Relaxed structures: MgS0.5625Se0.4375/ZnS0.4375Se0.5625 on ZnSe(001)

Each layer is strained to the substrate's lattice, and an alloy is one quasirandom cell.

Bulk MgS0.5625Se0.4375, strained in its (001) plane (16 Mg, 9 S and 7 Se atoms), relaxed in r2SCAN+rVV10:
32
Lattice="7.9861 0 0 0 7.9861 0 0 0 11.8585" pbc="T T T"
Mg 0.062 0.067 0.746
Mg 3.933 0.001 0.817
Mg 0.004 3.933 0.813
Mg 3.992 3.992 0.875
S 1.975 0.02 2.262
Se 6.012 0.032 2.267
S 1.977 3.974 2.261
S 6.011 3.963 2.269
Mg 1.938 5.99 3.642
Mg 1.996 1.997 3.701
Mg 6.051 5.933 3.705
Mg 5.988 2.055 3.809
S 0.035 2.003 5.166
S 3.956 2.008 5.171
S 0.026 5.984 5.159
Se 3.969 5.972 5.167
Mg 0.058 0.001 6.58
Mg 3.933 0.059 6.638
Mg 0.06 3.994 6.581
Mg 3.928 3.927 6.68
S 1.976 0.019 8.108
Se 6.008 0.024 8.107
S 1.965 3.974 8.116
Se 6.016 3.965 8.113
Mg 1.995 5.988 9.514
Mg 1.937 1.998 9.573
Mg 5.99 5.988 9.63
Mg 6.054 1.993 9.712
S 0.042 2.015 11.139
Se 3.956 2.012 11.136
Se 0.034 5.976 11.142
Se 3.958 5.974 11.139

A superlattice of the two layers (24 Mg, 24 S, 24 Se and 24 Zn atoms), relaxed in r2SCAN:
96
Lattice="7.9861 0 0 0 7.9861 0 0 0 33.9015" pbc="T T T"
Mg 3.941 0.004 0.845
Mg 0.054 0.066 0.773
Mg 0.003 3.924 0.815
Mg 3.993 3.988 0.886
S 1.974 0.022 2.277
Se 6.014 0.025 2.3
S 1.974 3.969 2.266
S 6.014 3.968 2.278
Mg 1.932 5.986 3.646
Mg 1.995 1.999 3.714
Mg 6.058 5.926 3.736
Mg 5.992 2.06 3.815
S 0.036 2.007 5.177
S 3.959 2.006 5.175
S 0.035 5.98 5.176
Se 3.962 5.978 5.175
Mg 0.063 0.001 6.583
Mg 0.073 3.993 6.596
Mg 3.932 0.065 6.651
Mg 3.926 3.926 6.671
S 1.975 0.022 8.111
Se 6.013 0.023 8.107
S 1.975 3.972 8.116
Se 6.015 3.968 8.108
Mg 1.995 5.985 9.502
Mg 1.93 2.002 9.569
Mg 5.991 5.989 9.63
Mg 6.057 1.995 9.704
S 0.041 2.014 11.124
Se 3.955 2.015 11.121
Se 0.04 5.971 11.128
Se 3.954 5.97 11.126
Mg 0.075 0.066 12.579
Mg 0.009 3.925 12.649
Mg 3.923 0.001 12.652
Mg 3.988 3.989 12.721
S 1.974 0.022 14.104
Se 6.015 0.025 14.08
S 1.975 3.971 14.106
S 6.014 3.969 14.105
Mg 1.99 1.996 15.546
Mg 6.058 5.943 15.542
Mg 1.929 5.99 15.482
Mg 5.993 2.043 15.617
S 0.021 1.993 16.986
S 3.97 1.987 16.982
S 0.021 5.997 16.992
Se 3.974 5.996 16.986
Zn 0.012 3.993 18.246
Zn 0.052 0.007 18.285
Zn 3.93 0.071 18.348
Zn 3.979 3.92 18.306
S 1.971 0.025 19.652
Se 6.005 0.018 19.673
Se 1.976 3.977 19.683
Se 6.008 3.97 19.682
Zn 1.93 1.932 21.037
Zn 1.989 6.063 20.971
Zn 6.066 1.987 21.123
Zn 5.991 5.992 21.061
S 0.037 1.985 22.423
Se 3.965 1.987 22.416
Se 0.03 6 22.43
Se 3.958 6 22.424
Zn 3.919 0.007 23.84
Zn 0.069 0.07 23.777
Zn 0.075 3.921 23.761
Zn 3.914 3.987 23.826
S 1.973 0.019 25.146
Se 6.008 0.023 25.127
S 1.973 3.972 25.142
Se 6.008 3.976 25.13
Zn 1.987 1.996 26.449
Zn 1.93 5.988 26.389
Zn 6.065 6.003 26.502
Zn 5.992 1.989 26.561
S 0.031 1.986 27.775
S 3.957 1.982 27.768
S 0.038 6.004 27.781
Se 3.963 6.002 27.776
Zn 0.015 3.99 29.017
Zn 0.072 0.009 29.073
Zn 3.915 0.072 29.134
Zn 3.975 3.92 29.079
Se 6.006 0.018 30.436
Se 6.008 3.97 30.44
S 1.974 0.026 30.468
Se 1.975 3.977 30.461
Zn 1.928 1.947 31.836
Zn 5.991 5.991 31.82
Zn 1.991 6.051 31.769
Zn 6.063 1.988 31.883
S 0.017 2 33.209
Se 3.982 2.003 33.205
Se 0.013 5.983 33.216
Se 3.976 5.982 33.21
